Relaxed structures from a DFT study of the midpoint of the slip by 1/2[1-11] on (110) in a random bcc Mo0.917Ti0.083 alloy

They can include metastable forms and reference structures, such as a clean host or a free molecule. Learned potentials proposed many of the starting structures, and made any amorphous part.

The alloy (Mo66Ti6), relaxed in r2SCAN with the slip held at 50% of its length:
72
Lattice="7.2748 -5.144 0 1.8187 10.2881 0 -1.364 0 13.538" pbc="T T T"
Mo 6.813 -3.875 1.258
Mo 3.128 -1.274 1.276
Ti 5.921 -1.283 1.259
Mo 2.271 1.294 1.282
Mo 5.006 1.294 1.265
Mo 7.744 1.267 1.258
Mo 1.413 3.839 1.291
Mo 4.119 3.868 1.265
Mo 6.796 3.858 1.307
Mo 3.191 6.422 1.277
Mo 5.909 6.466 1.274
Mo 2.258 9.003 1.28
Mo 4.997 -2.578 3.497
Mo 1.354 0.003 3.498
Mo 4.099 -0.009 3.473
Mo 6.826 0.012 3.506
Mo 0.449 2.579 3.487
Mo 3.199 2.568 3.52
Mo 5.92 2.566 3.488
Mo 2.265 5.143 3.488
Ti 4.994 5.148 3.503
Mo 7.748 5.148 3.502
Mo 1.373 7.719 3.5
Mo 4.078 7.734 3.516
Mo 6.833 -3.852 5.715
Mo 3.176 -1.283 5.715
Mo 5.912 -1.291 5.73
Mo 2.27 1.282 5.732
Ti 5.016 1.293 5.697
Mo 7.747 1.281 5.715
Mo 1.36 3.858 5.709
Mo 4.082 3.871 5.729
Mo 6.813 3.861 5.709
Mo 3.177 6.415 5.709
Mo 5.92 6.436 5.734
Mo 2.265 9.006 5.732
Mo 5.013 -2.591 7.942
Mo 6.825 -0.001 7.926
Mo 0.452 2.57 7.947
Mo 3.181 2.579 7.917
Mo 4.999 5.153 7.935
Mo 1.366 7.709 7.937
Mo 4.091 7.717 7.943
Mo 1.346 -0.002 7.952
Ti 4.084 -0.018 7.971
Mo 5.906 2.576 7.963
Mo 2.266 5.137 7.961
Mo 7.738 5.148 7.953
Mo 3.175 -1.306 10.174
Mo 5.91 -1.276 10.157
Mo -0.448 1.289 10.176
Mo 2.277 1.29 10.161
Mo 4.998 1.271 10.174
Mo 1.342 3.864 10.158
Ti 4.097 3.857 10.172
Mo 6.845 3.861 10.157
Mo 0.444 6.436 10.183
Mo 3.175 6.43 10.159
Mo 5.911 6.42 10.161
Mo 2.274 8.988 10.164
Mo 5.021 -2.578 12.389
Mo 1.378 -0.004 12.4
Mo 4.09 0.012 12.389
Mo 6.816 -0.012 12.409
Mo 0.445 2.577 12.385
Mo 3.115 2.586 12.41
Ti 5.882 2.582 12.388
Mo 2.284 5.143 12.358
Mo 7.736 5.12 12.377
Mo 4.993 5.161 12.419
Mo 1.406 7.71 12.392
Mo 4.115 7.722 12.373

The alloy (Mo66Ti6), relaxed in r2SCAN with the slip held at 50% of its length:
72
Lattice="7.2748 -5.144 0 1.8187 10.2881 0 0.4547 -1.286 13.5397" pbc="T T T"
Mo 5.47 -3.87 1.073
Mo 1.851 -1.303 1.067
Mo 4.534 -1.312 1.072
Ti 7.277 -1.28 1.081
Mo 0.937 1.252 1.069
Mo 3.632 1.307 1.063
Mo 6.322 1.334 1.098
Mo 8.204 3.838 1.114
Mo 2.729 3.878 1.104
Mo 5.465 3.862 1.065
Mo 4.543 6.423 1.112
Mo 1.788 6.462 1.063
Mo 6.801 -3.85 3.487
Mo 3.154 -1.267 3.502
Mo 5.894 -1.258 3.475
Mo 7.786 1.234 3.487
Mo 2.279 1.3 3.496
Mo 5.03 1.256 3.511
Mo 1.356 3.847 3.521
Mo 4.089 3.851 3.497
Ti 6.819 3.855 3.512
Mo 3.192 6.406 3.518
Mo 5.891 6.479 3.53
Mo 2.286 9.037 3.51
Mo 4.992 -2.567 5.721
Mo 7.729 -2.576 5.741
Mo 1.363 0.011 5.721
Mo 4.085 -0.003 5.743
Ti 6.838 0.007 5.708
Mo 3.183 2.57 5.712
Mo 5.909 2.578 5.737
Mo 8.637 2.575 5.722
Mo 2.299 5.14 5.739
Mo 5.003 5.127 5.715
Mo 7.729 5.15 5.749
Mo 4.078 7.72 5.745
Mo 4.996 1.293 7.921
Mo 1.376 3.854 7.934
Mo 6.82 3.867 7.938
Mo 3.189 6.422 7.941
Mo 6.826 -3.874 7.951
Mo 3.159 -1.285 7.956
Ti 5.902 -1.299 7.98
Mo 2.267 1.287 7.956
Mo 7.73 1.285 7.977
Mo 4.093 3.843 7.971
Mo 5.905 6.433 7.958
Mo 2.28 9.007 7.963
Mo 4.989 -2.589 10.184
Mo 7.729 -2.564 10.173
Mo 1.37 0.004 10.179
Mo 4.096 0.005 10.173
Mo 6.816 -0.016 10.172
Mo 3.17 2.571 10.173
Ti 5.915 2.574 10.189
Mo 8.665 2.578 10.156
Mo 2.268 5.139 10.198
Mo 4.989 5.146 10.174
Mo 7.73 5.137 10.18
Mo 4.088 7.706 10.177
Mo 6.827 -3.865 12.389
Mo 3.186 -1.289 12.386
Mo 5.922 -1.288 12.406
Mo 2.263 1.302 12.411
Mo 4.969 1.287 12.41
Ti 7.71 1.294 12.376
Mo 1.371 3.853 12.396
Mo 4.098 3.856 12.396
Mo 6.819 3.878 12.413
Mo 3.197 6.43 12.403
Mo 5.914 6.426 12.389
Mo 2.281 8.993 12.398

The alloy (Mo66Ti6), relaxed in r2SCAN with the slip held at 50% of its length:
72
Lattice="7.2748 -5.144 0 1.8187 10.2881 0 -0.4547 1.286 13.5422" pbc="T T T"
Mo 4.526 -1.283 1.083
Ti 7.277 -1.283 1.089
Mo 0.917 1.277 1.088
Mo 3.634 1.287 1.086
Mo 6.361 1.29 1.101
Mo 5.465 3.837 1.067
Mo 2.742 3.863 1.101
Mo 8.183 3.865 1.113
Mo 1.812 6.432 1.065
Mo 4.555 6.427 1.106
Mo 7.269 6.448 1.072
Mo 3.647 9.008 1.08
Mo 6.348 -2.569 3.334
Mo 2.726 0.006 3.311
Mo 5.472 0.003 3.284
Mo 7.305 2.535 3.316
Mo 1.802 2.584 3.299
Mo 4.542 2.587 3.327
Mo 0.925 5.139 3.333
Mo 3.632 5.128 3.3
Ti 6.364 5.141 3.315
Mo 2.743 7.716 3.311
Mo 5.43 7.759 3.319
Mo 1.831 10.293 3.3
Mo 1.37 0.005 5.747
Mo 4.097 0.011 5.718
Mo 0.469 2.57 5.746
Ti 5.92 2.592 5.711
Mo 7.74 5.126 5.723
Mo 2.254 5.161 5.732
Mo 4.974 5.19 5.724
Mo 1.377 7.722 5.741
Mo 4.083 7.709 5.736
Mo 5.008 -2.594 5.753
Mo 6.816 -0.034 5.754
Mo 3.186 2.562 5.751
Mo 7.736 1.29 7.947
Mo 4.085 3.866 7.933
Mo 5.913 6.436 7.943
Mo 2.274 8.995 7.949
Mo 6.829 -3.853 7.972
Mo 3.186 -1.29 7.967
Mo 5.924 -1.3 7.966
Mo 2.257 1.28 7.971
Ti 4.998 1.272 7.982
Mo 1.362 3.855 7.968
Mo 6.803 3.863 7.984
Mo 3.179 6.417 7.979
Mo 5 -2.579 10.191
Mo 1.357 -0.008 10.181
Mo 4.079 -0.018 10.199
Mo 6.82 0.005 10.176
Mo 0.46 2.578 10.194
Mo 3.189 2.576 10.176
Mo 5.909 2.554 10.185
Mo 2.263 5.143 10.181
Ti 5.005 5.144 10.194
Mo 7.755 5.151 10.165
Mo 1.357 7.713 10.199
Mo 4.08 7.72 10.178
Mo 6.822 -3.871 12.41
Mo 3.172 -1.278 12.396
Mo 5.908 -1.29 12.405
Mo 2.266 1.286 12.403
Mo 5.015 1.289 12.419
Mo 7.746 1.277 12.407
Mo 1.358 3.869 12.421
Mo 4.067 3.858 12.427
Ti 6.811 3.86 12.391
Mo 3.196 6.425 12.4
Mo 5.91 6.449 12.418
Mo 2.287 9.001 12.414

The alloy (Mo66Ti6), relaxed in r2SCAN with the slip held at 50% of its length:
72
Lattice="7.2748 -5.144 0 1.8187 10.2881 0 1.364 0 13.5377" pbc="T T T"
Mo 4.532 -1.28 1.104
Ti 7.283 -1.286 1.106
Mo 0.923 1.275 1.102
Mo 3.631 1.29 1.091
Mo 6.361 1.289 1.111
Mo 5.457 3.843 1.077
Mo 2.738 3.86 1.115
Mo 8.185 3.863 1.126
Mo 1.807 6.429 1.081
Mo 4.548 6.431 1.118
Mo 7.279 6.445 1.081
Mo 3.645 9.007 1.092
Mo 6.362 -2.579 3.337
Mo 2.727 -0.005 3.333
Mo 5.456 0 3.3
Mo 8.185 0.021 3.347
Mo 1.811 2.578 3.306
Mo 4.556 2.572 3.336
Mo 7.287 2.568 3.314
Mo 3.625 5.143 3.309
Ti 6.36 5.145 3.311
Mo 9.116 5.143 3.312
Mo 2.738 7.72 3.329
Mo 5.446 7.726 3.317
Mo 3.611 1.298 5.542
Ti 6.352 1.289 5.55
Mo 8.153 3.849 5.513
Mo 2.716 3.851 5.532
Mo 1.853 6.432 5.544
Mo 4.563 6.412 5.525
Mo 7.286 6.443 5.547
Mo 4.548 -1.272 5.567
Mo 7.289 -1.304 5.552
Mo 0.914 1.269 5.555
Mo 5.46 3.888 5.558
Mo 3.644 9.009 5.555
Mo 5.883 2.598 7.939
Mo 7.718 5.145 7.94
Mo 4.085 7.7 7.945
Mo 5.008 -2.562 7.976
Mo 7.737 -2.598 7.983
Mo 1.357 0.002 8.005
Mo 4.064 -0.004 7.976
Ti 6.837 -0.016 7.964
Mo 3.191 2.571 7.973
Mo 8.611 2.569 7.976
Mo 2.314 5.131 7.952
Mo 5.013 5.152 8.011
Mo 6.814 -3.857 10.207
Mo 3.177 -1.296 10.19
Mo 5.895 -1.297 10.202
Mo 8.638 -1.281 10.178
Mo 2.282 1.289 10.207
Mo 5.011 1.281 10.184
Mo 7.735 1.267 10.178
Mo 4.08 3.853 10.192
Ti 6.833 3.854 10.208
Mo 9.572 3.87 10.176
Mo 3.167 6.429 10.207
Mo 5.898 6.434 10.191
Mo 4.991 -2.565 12.406
Mo 7.727 -2.578 12.414
Mo 1.367 -0.011 12.41
Mo 4.092 -0.002 12.413
Mo 6.84 -0.001 12.426
Mo 3.176 2.585 12.42
Mo 5.886 2.568 12.428
Ti 8.629 2.576 12.395
Mo 2.289 5.135 12.41
Mo 5.01 5.143 12.404
Mo 7.722 5.163 12.428
Mo 4.103 7.72 12.421

The alloy (Mo66Ti6), relaxed in r2SCAN with the slip held at 50% of its length:
72
Lattice="7.2748 -5.144 0 1.8187 10.2881 0 -1.364 0 13.5382" pbc="T T T"
Mo 5.459 -3.844 1.098
Mo 1.827 -1.282 1.106
Mo 4.532 -1.28 1.111
Ti 7.285 -1.287 1.104
Mo 0.923 1.274 1.102
Mo 3.629 1.289 1.098
Mo 6.36 1.292 1.115
Mo 5.454 3.844 1.089
Mo 2.738 3.863 1.113
Mo 8.179 3.865 1.138
Mo 1.811 6.428 1.087
Mo 4.552 6.429 1.124
Mo 3.626 -2.556 3.338
Mo 6.364 -2.585 3.338
Mo 0.014 0 3.325
Mo 2.72 0.001 3.334
Mo 5.463 -0.005 3.298
Mo 1.814 2.575 3.316
Mo 4.557 2.576 3.346
Mo 7.287 2.568 3.32
Mo 3.627 5.144 3.325
Ti 6.356 5.148 3.336
Mo 0.917 5.159 3.35
Mo 2.739 7.72 3.339
Ti 6.378 1.29 5.541
Mo 2.731 3.854 5.547
Mo 8.17 3.865 5.539
Mo 5.461 -3.844 5.558
Mo 1.809 -1.281 5.557
Mo 4.533 -1.278 5.551
Mo 7.277 -1.29 5.557
Mo 0.921 1.292 5.552
Mo 3.626 1.278 5.556
Mo 5.453 3.866 5.564
Mo 1.838 6.421 5.556
Mo 4.552 6.414 5.552
Mo 3.623 -2.562 7.783
Mo 6.373 -2.596 7.772
Mo -0.012 0.001 7.766
Mo 2.686 0.014 7.792
Ti 5.437 -0.036 7.796
Mo 7.26 2.538 7.799
Mo 1.828 2.574 7.768
Mo 4.58 2.574 7.76
Mo 0.95 5.151 7.765
Mo 3.637 5.151 7.784
Mo 6.362 5.152 7.794
Mo 2.725 7.727 7.766
Mo 3.2 -1.294 10.196
Mo 5.917 -1.305 10.206
Mo -0.447 1.28 10.202
Mo 2.278 1.3 10.209
Mo 4.986 1.276 10.155
Mo 1.321 3.863 10.184
Ti 4.102 3.863 10.204
Mo 6.863 3.858 10.186
Mo 0.421 6.423 10.241
Mo 3.17 6.441 10.199
Mo 5.909 6.423 10.221
Mo 2.281 8.996 10.2
Mo 4.999 -2.575 12.419
Mo 1.369 -0.009 12.416
Mo 4.102 0 12.442
Mo 6.824 0.001 12.419
Mo 0.448 2.586 12.429
Mo 3.155 2.572 12.424
Ti 5.899 2.584 12.414
Mo 2.283 5.139 12.413
Mo 7.738 5.131 12.424
Mo 5.003 5.158 12.437
Mo 1.38 7.72 12.439
Mo 4.081 7.712 12.423

The alloy (Mo66Ti6), relaxed in r2SCAN with the slip held at 50% of its length:
72
Lattice="7.2748 -5.144 0 1.8187 10.2881 0 0.4547 -1.286 13.5388" pbc="T T T"
Mo 5.453 -3.842 1.107
Mo 1.83 -1.284 1.116
Mo 4.533 -1.281 1.125
Ti 7.286 -1.289 1.123
Mo 0.925 1.275 1.109
Mo 3.632 1.285 1.114
Mo 6.361 1.291 1.127
Mo 5.452 3.844 1.096
Mo 2.743 3.858 1.124
Mo 8.174 3.872 1.139
Mo 1.809 6.434 1.099
Mo 4.551 6.428 1.134
Mo 7.289 -5.145 3.333
Mo 3.629 -2.558 3.35
Mo 6.363 -2.588 3.344
Mo 2.719 0.002 3.338
Mo 5.461 -0.004 3.312
Mo 1.816 2.574 3.328
Mo 7.287 2.572 3.327
Mo 3.626 5.147 3.327
Ti 6.357 5.146 3.342
Mo 2.738 7.72 3.339
Mo 8.192 0.013 3.356
Mo 4.557 2.576 3.353
Ti 6.381 1.297 5.54
Mo 8.178 3.86 5.55
Mo 5.464 -3.853 5.573
Mo 1.812 -1.283 5.565
Mo 4.54 -1.283 5.557
Mo 7.277 -1.289 5.568
Mo 0.918 1.291 5.566
Mo 3.631 1.282 5.575
Mo 2.726 3.857 5.557
Mo 5.444 3.869 5.57
Mo 1.839 6.424 5.563
Mo 4.543 6.415 5.553
Mo 7.285 -5.136 7.783
Mo 3.631 -2.57 7.779
Mo 6.369 -2.589 7.786
Mo 2.707 -0.003 7.79
Ti 5.455 -0.021 7.809
Mo 8.191 -0.001 7.762
Mo 1.815 2.573 7.789
Mo 4.549 2.575 7.763
Mo 7.273 2.575 7.801
Mo 3.635 5.131 7.803
Mo 6.366 5.152 7.78
Mo 2.724 7.714 7.779
Mo 5.444 -3.876 9.994
Mo 1.807 -1.279 9.989
Mo 4.531 -1.277 10.038
Mo 7.257 -1.272 9.998
Mo 0.915 1.301 10.012
Mo 3.649 1.275 9.997
Mo 6.385 1.252 10.028
Ti 5.456 3.848 10.013
Mo 2.717 3.854 10.014
Mo 8.203 3.858 10.011
Mo 1.835 6.403 10.015
Mo 4.533 6.458 10.003
Mo 6.81 -3.858 12.418
Mo 3.191 -1.302 12.419
Mo 4.977 1.281 12.431
Ti 7.726 1.306 12.431
Mo 1.381 3.821 12.422
Mo 4.085 3.868 12.433
Mo 6.804 3.884 12.429
Mo 3.19 6.444 12.434
Mo 5.903 6.433 12.423
Mo 2.276 8.993 12.433
Mo 5.95 -1.292 12.465
Mo 2.263 1.299 12.453

The alloy (Mo66Ti6), relaxed in r2SCAN with the slip held at 50% of its length:
72
Lattice="7.2748 -5.144 0 1.8187 10.2881 0 -1.364 0 13.538" pbc="T T T"
Mo 6.828 -3.866 1.277
Mo 3.159 -1.286 1.307
Mo 5.895 -1.285 1.28
Mo 2.272 1.322 1.274
Mo 4.995 1.269 1.258
Mo 7.727 1.294 1.282
Mo 6.869 3.839 1.291
Mo 1.309 3.87 1.276
Ti 4.102 3.861 1.259
Mo 3.188 6.438 1.265
Mo 5.925 6.411 1.258
Mo 2.3 9.012 1.265
Mo 5.011 -2.569 3.5
Ti 1.357 0.004 3.503
Mo 4.11 0.004 3.502
Mo 6.81 0.003 3.498
Mo 0.44 2.59 3.516
Mo 3.178 2.566 3.497
Mo 5.905 2.579 3.487
Mo 2.28 5.135 3.473
Mo 7.721 5.143 3.488
Mo 5.007 5.156 3.506
Mo 1.381 7.712 3.52
Mo 4.102 7.711 3.488
Mo 6.814 -3.873 5.709
Mo 3.176 -1.283 5.709
Mo 5.902 -1.282 5.732
Mo 2.283 1.292 5.734
Mo 5.014 1.292 5.715
Mo 7.726 1.282 5.732
Mo 1.357 3.861 5.715
Mo 4.093 3.853 5.73
Mo 6.816 3.858 5.709
Ti 3.197 6.437 5.697
Mo 5.928 6.425 5.715
Mo 2.264 9.015 5.729
Mo 5.003 -2.579 7.937
Mo 1.362 0.009 7.935
Mo 0.454 2.573 7.943
Mo 3.195 2.553 7.942
Mo 5.908 2.57 7.947
Mo 5.006 5.143 7.926
Mo 1.362 7.723 7.917
Mo 4.101 0.004 7.953
Mo 6.802 -0.002 7.952
Ti 2.266 5.126 7.971
Mo 7.722 5.137 7.961
Mo 4.087 7.72 7.963
Mo 3.208 -1.283 10.157
Mo 5.911 -1.3 10.164
Mo -0.462 1.286 10.159
Mo 2.273 1.276 10.161
Mo 5.008 1.289 10.176
Mo 1.356 3.838 10.174
Mo 4.092 3.868 10.157
Mo 6.798 3.864 10.158
Mo 0.458 6.434 10.161
Mo 3.18 6.415 10.174
Mo 5.9 6.436 10.183
Ti 2.279 9.001 10.172
Mo 5.043 -2.578 12.392
Mo 1.355 0.017 12.419
Mo 4.098 -0.024 12.377
Mo 6.834 -0.004 12.4
Mo 0.478 2.578 12.373
Mo 3.202 2.567 12.389
Mo 5.901 2.577 12.385
Mo 4.998 5.132 12.409
Mo 7.74 5.143 12.358
Mo 2.272 5.156 12.389
Mo 1.297 7.731 12.41
Ti 4.063 7.726 12.388

The alloy (Mo66Ti6), relaxed in r2SCAN with the slip held at 50% of its length:
72
Lattice="7.2748 -5.144 0 1.8187 10.2881 0 0.4547 -1.286 13.5397" pbc="T T T"
Mo 5.425 -3.826 1.063
Mo 1.827 -1.283 1.065
Mo 4.567 -1.306 1.114
Mo 7.307 -1.303 1.067
Mo 0.906 1.279 1.112
Mo 3.651 1.274 1.073
Mo 6.394 1.252 1.069
Mo 2.715 3.832 1.072
Ti 5.458 3.864 1.081
Mo 8.185 3.878 1.104
Mo 1.813 6.451 1.063
Mo 4.503 6.478 1.098
Mo 6.829 -3.882 3.518
Ti 3.181 -1.289 3.512
Mo 5.923 -1.251 3.51
Mo 2.254 1.335 3.53
Mo 4.982 1.294 3.487
Mo 7.735 1.3 3.496
Mo 6.812 3.847 3.521
Mo 1.336 3.877 3.502
Mo 4.076 3.886 3.475
Mo 3.211 6.4 3.511
Mo 5.968 6.378 3.487
Mo 2.27 8.995 3.497
Mo 4.999 -2.569 5.722
Mo 7.716 -2.568 5.745
Mo 1.366 -0.017 5.715
Mo 4.091 0.006 5.749
Mo 6.819 0.011 5.721
Mo 3.174 2.577 5.721
Mo 5.91 2.568 5.741
Mo 8.64 2.57 5.712
Mo 2.266 5.141 5.743
Mo 7.755 5.14 5.739
Ti 5.02 5.151 5.708
Mo 4.09 7.722 5.737
Mo 6.827 -3.866 7.941
Mo 3.182 -1.277 7.938
Mo 6.832 3.854 7.934
Mo 3.177 6.437 7.921
Mo 5.918 -1.282 7.963
Mo 2.268 1.289 7.958
Mo 5.007 1.27 7.951
Mo 7.723 1.287 7.956
Ti 4.083 3.845 7.98
Mo 1.34 3.859 7.956
Mo 5.911 6.429 7.977
Mo 2.274 8.987 7.971
Mo 5.027 -2.566 10.156
Mo 7.725 -2.582 10.177
Mo 1.351 0.002 10.174
Mo 4.093 -0.007 10.18
Mo 6.826 0.004 10.179
Mo 3.17 2.555 10.184
Mo 5.91 2.58 10.173
Mo 8.626 2.571 10.173
Mo 2.278 5.149 10.173
Mo 4.997 5.128 10.172
Mo 7.724 5.139 10.198
Ti 4.096 7.718 10.189
Mo 6.834 -3.858 12.403
Mo 3.182 -1.266 12.413
Mo 5.918 -1.295 12.398
Mo 2.277 1.282 12.389
Mo 5.008 1.279 12.389
Mo 7.719 1.302 12.411
Mo 1.367 3.855 12.386
Mo 4.103 3.856 12.406
Mo 6.827 3.853 12.396
Mo 3.15 6.431 12.41
Ti 5.891 6.438 12.376
Mo 2.279 9 12.396

The alloy (Mo66Ti6), relaxed in r2SCAN with the slip held at 50% of its length:
72
Lattice="7.2748 -5.144 0 1.8187 10.2881 0 -0.4547 1.286 13.5422" pbc="T T T"
Mo 4.545 -1.279 1.113
Mo 7.285 -1.28 1.08
Mo 0.918 1.283 1.106
Mo 3.632 1.304 1.072
Mo 6.373 1.277 1.088
Mo 2.708 3.861 1.083
Ti 5.458 3.861 1.089
Mo 8.198 3.863 1.101
Mo 1.815 6.431 1.086
Mo 4.542 6.434 1.101
Mo 7.268 6.432 1.065
Mo 3.647 8.981 1.067
Mo 6.38 -2.572 3.311
Ti 2.726 -0.003 3.315
Mo 5.469 0.005 3.3
Mo 1.792 2.615 3.319
Mo 4.529 2.575 3.334
Mo 7.258 2.584 3.299
Mo 0.907 5.15 3.311
Mo 3.653 5.147 3.284
Mo 6.381 5.139 3.333
Mo 2.724 7.731 3.327
Mo 5.487 7.679 3.316
Mo 1.814 10.272 3.3
Mo 5.014 -2.566 5.741
Mo 1.337 0.046 5.724
Mo 4.103 -0.018 5.723
Mo 6.826 0.005 5.747
Mo 0.445 2.565 5.736
Mo 5.925 2.57 5.746
Mo 2.278 5.155 5.718
Mo 7.71 5.161 5.732
Ti 4.102 7.736 5.711
Mo 3.19 2.55 5.753
Mo 4.997 5.11 5.754
Mo 1.367 7.706 5.751
Mo 5.911 -1.293 7.949
Mo 2.275 1.292 7.943
Mo 5.917 6.434 7.947
Mo 2.266 9.01 7.933
Mo 6.816 -3.871 7.979
Mo 3.166 -1.281 7.984
Mo 5.01 1.291 7.972
Mo 7.713 1.28 7.971
Mo 4.105 3.844 7.966
Mo 1.367 3.854 7.967
Mo 6.818 3.855 7.968
Ti 3.179 6.416 7.982
Mo 4.995 -2.576 10.199
Ti 1.368 0 10.194
Mo 4.118 0.007 10.165
Mo 6.813 -0.008 10.181
Mo 0.442 2.576 10.178
Mo 3.182 2.565 10.191
Mo 5.916 2.578 10.194
Mo 2.26 5.126 10.199
Mo 5.002 5.149 10.176
Mo 7.719 5.143 10.181
Mo 1.371 7.72 10.176
Mo 4.09 7.698 10.185
Mo 6.833 -3.863 12.4
Ti 3.174 -1.284 12.391
Mo 5.925 -1.287 12.414
Mo 2.272 1.305 12.418
Mo 5.004 1.273 12.41
Mo 7.722 1.286 12.403
Mo 1.353 3.866 12.396
Mo 4.089 3.854 12.405
Mo 6.814 3.869 12.421
Mo 3.196 6.433 12.419
Mo 5.927 6.421 12.407
Mo 2.248 9.002 12.427

The alloy (Mo66Ti6), relaxed in r2SCAN with the slip held at 50% of its length:
72
Lattice="7.2748 -5.144 0 1.8187 10.2881 0 1.364 0 13.5377" pbc="T T T"
Mo 4.547 -1.281 1.126
Mo 7.282 -1.281 1.092
Mo 0.911 1.287 1.118
Mo 3.641 1.301 1.081
Mo 6.379 1.275 1.102
Mo 2.713 3.864 1.104
Ti 5.465 3.858 1.106
Mo 8.194 3.86 1.115
Mo 1.812 6.434 1.091
Mo 4.542 6.433 1.111
Mo 7.263 6.429 1.081
Mo 3.639 8.987 1.077
Mo 6.376 -2.568 3.329
Ti 2.723 0.001 3.311
Mo 5.478 -0.001 3.312
Mo 8.183 -0.005 3.333
Mo 1.808 2.582 3.317
Mo 4.543 2.565 3.337
Mo 7.267 2.578 3.306
Mo 3.638 5.144 3.3
Mo 9.081 5.143 3.309
Mo 6.367 5.165 3.347
Mo 2.738 7.716 3.336
Mo 5.469 7.712 3.314
Mo 4.515 -1.295 5.513
Mo 0.926 1.268 5.525
Mo 3.648 1.299 5.547
Mo 8.172 3.851 5.532
Mo 1.792 6.442 5.542
Ti 4.533 6.433 5.55
Mo 7.31 6.432 5.544
Mo 7.282 -1.279 5.555
Mo 6.37 1.269 5.555
Mo 5.47 3.84 5.552
Mo 2.729 3.872 5.567
Mo 3.641 9.032 5.558
Mo 7.723 -2.588 7.945
Mo 4.08 0 7.94
Mo 4.064 7.742 7.939
Mo 4.973 -2.575 7.976
Mo 1.375 0.008 8.011
Mo 6.814 0.002 8.005
Mo 5.918 2.546 7.983
Mo 3.189 2.582 7.976
Mo 8.647 2.571 7.973
Mo 2.246 5.14 7.976
Ti 5.018 5.128 7.964
Mo 7.77 5.131 7.952
Mo 6.805 -3.859 10.207
Ti 3.195 -1.29 10.208
Mo 5.934 -1.274 10.176
Mo 8.633 -1.296 10.19
Mo 2.261 1.29 10.191
Mo 4.995 1.287 10.207
Mo 7.738 1.289 10.207
Mo 4.076 3.847 10.202
Mo 6.819 3.863 10.178
Mo 9.536 3.853 10.192
Mo 3.193 6.425 10.184
Mo 5.916 6.411 10.178
Ti 4.992 -2.568 12.395
Mo 7.74 -2.568 12.421
Mo 1.372 -0.001 12.404
Mo 4.085 0.019 12.428
Mo 6.823 -0.011 12.41
Mo 3.172 2.579 12.406
Mo 5.908 2.566 12.414
Mo 8.632 2.585 12.42
Mo 2.273 5.142 12.413
Mo 5.021 5.143 12.426
Mo 7.745 5.135 12.41
Mo 4.068 7.712 12.428

The alloy (Mo66Ti6), relaxed in r2SCAN with the slip held at 50% of its length:
72
Lattice="7.2748 -5.144 0 1.8187 10.2881 0 -1.364 0 13.5382" pbc="T T T"
Mo 5.448 -3.86 1.087
Mo 1.816 -1.3 1.089
Mo 4.542 -1.279 1.138
Mo 7.283 -1.282 1.106
Mo 0.915 1.285 1.124
Mo 3.641 1.3 1.098
Mo 6.38 1.274 1.102
Mo 2.714 3.864 1.111
Ti 5.466 3.857 1.104
Mo 8.195 3.863 1.113
Mo 1.811 6.433 1.098
Mo 4.541 6.436 1.115
Mo 3.649 -2.576 3.32
Mo 6.377 -2.568 3.339
Mo -0.01 0 3.325
Ti 2.718 0.004 3.336
Mo 5.47 0 3.325
Mo 1.807 2.588 3.338
Mo 4.545 2.559 3.338
Mo 7.27 2.575 3.316
Mo 0.901 5.145 3.334
Mo 3.644 5.139 3.298
Mo 6.373 5.159 3.35
Mo 2.739 7.72 3.346
Mo 4.533 -1.279 5.539
Mo 8.188 3.854 5.547
Ti 4.559 6.434 5.541
Mo 5.475 -3.867 5.556
Mo 1.816 -1.278 5.564
Mo 7.265 -1.281 5.557
Mo 0.914 1.27 5.552
Mo 3.642 1.3 5.558
Mo 6.377 1.292 5.552
Mo 2.715 3.866 5.551
Mo 5.459 3.854 5.557
Mo 1.808 6.422 5.556
Mo 3.622 -2.606 7.799
Mo 6.362 -2.561 7.766
Mo 0 0.007 7.784
Mo 2.725 0.008 7.794
Mo 5.444 0.001 7.766
Mo 4.554 2.548 7.772
Mo 1.804 2.582 7.783
Mo 7.284 2.574 7.768
Ti 3.619 5.108 7.796
Mo 0.868 5.158 7.792
Mo 6.406 5.151 7.765
Mo 2.762 7.719 7.76
Mo 3.226 -1.286 10.186
Mo 5.918 -1.292 10.2
Mo -0.468 1.297 10.199
Mo 2.272 1.279 10.221
Mo 5.009 1.28 10.202
Mo 1.381 3.85 10.196
Mo 4.099 3.839 10.206
Mo 6.778 3.863 10.184
Mo 0.459 6.444 10.209
Mo 3.167 6.42 10.155
Mo 5.877 6.423 10.241
Ti 2.283 9.007 10.204
Mo 5.018 -2.568 12.439
Mo 1.366 0.014 12.437
Mo 4.101 -0.013 12.424
Mo 6.826 -0.009 12.416
Mo 0.444 2.568 12.423
Mo 3.18 2.569 12.419
Mo 5.904 2.586 12.429
Mo 2.283 5.144 12.442
Mo 5.005 5.145 12.419
Mo 7.739 5.139 12.413
Mo 1.336 7.716 12.424
Ti 4.08 7.728 12.414
